Relaxed point defects in CaInGe2Te4 (R-3m)

Each is one defect in a periodic cell, named by the atoms that it adds and removes. Nearby atoms may have rearranged, and its site needn't be the most stable one. Unless it was free, the lattice is the bulk crystal's, which may come from another functional.

One interstitial H atom (Ca4Ge8HIn4Te16), relaxed in r2SCAN with the lattice free:
33
Lattice="-4.3503 -7.5344 -0.0006 -4.3499 7.5342 0 -0.0004 25.1138 -14.6156" pbc="T T T"
Te -4.299 20.034 -12.742
Te -6.548 23.93 -12.742
Te -2.051 23.929 -12.746
Te -4.299 27.654 -12.713
H -4.293 22.635 -11.51
Ge -4.301 15.23 -11.109
Ge -6.359 18.796 -11.109
Ge -2.243 18.795 -11.106
Ge -4.299 22.631 -9.987
Te -4.3 17.607 -9.283
Te -4.3 10.064 -9.167
Te -6.483 13.845 -9.167
Te -2.117 13.845 -9.172
In -6.529 8.848 -7.269
In -8.651 12.523 -7.269
In -6.425 16.381 -7.267
In -4.297 12.587 -7.049
Te -4.3 7.562 -5.391
Te -6.474 11.329 -5.364
Te -2.123 11.329 -5.363
Te -4.299 15.098 -5.363
Ge -6.459 6.316 -3.732
Ge -2.144 6.314 -3.733
Ge -4.303 10.053 -3.733
Ge -4.301 2.539 -3.573
Te -4.299 -2.483 -1.954
Te -6.448 1.299 -1.993
Te -2.15 1.299 -1.991
Te -4.299 5.022 -1.991
Ca -8.648 0.029 -0.068
Ca -6.468 -3.735 -0.016
Ca -4.3 0.022 -0.015
Ca -6.48 3.797 -0.015
